Relaxed structures from a DFT study of gaseous IF5; name: iodine pentafluoride

They can include metastable forms and fragments. An ion may have rearranged or come apart. Learned potentials proposed many of the starting structures.

The neutral form of IF5 (5 F and 1 I atoms, singlet), relaxed in ωB97X-D3(BJ):
6
pbc="F F F"
I -0.137 0.256 -0.365
F -1.331 -1.177 -0.608
F 1.19 -0.742 -1.25
F 1.202 1.42 0.261
F -1.322 0.988 0.898
F 0.398 -0.744 1.063

The cation of IF5 (5 F and 1 I atoms, charge +1, doublet), relaxed in ωB97X-D3(BJ):
6
pbc="F F F"
I 0.015 -0.133 -0.265
F -0.075 0.666 1.324
F -1.491 -1.1 0.136
F -1.028 1.191 -0.989
F 1.058 -1.458 0.459
F 1.521 0.835 -0.665

The anion of IF5 (5 F and 1 I atoms, charge -1, doublet), relaxed in ωB97X-D3(BJ):
6
pbc="F F F"
I -0.248 0.276 0.042
F -1.7 -0.975 -0.452
F 0.017 0.708 -1.867
F 1.22 1.518 0.52
F -0.507 -0.169 1.961
F 1.217 -1.358 -0.205
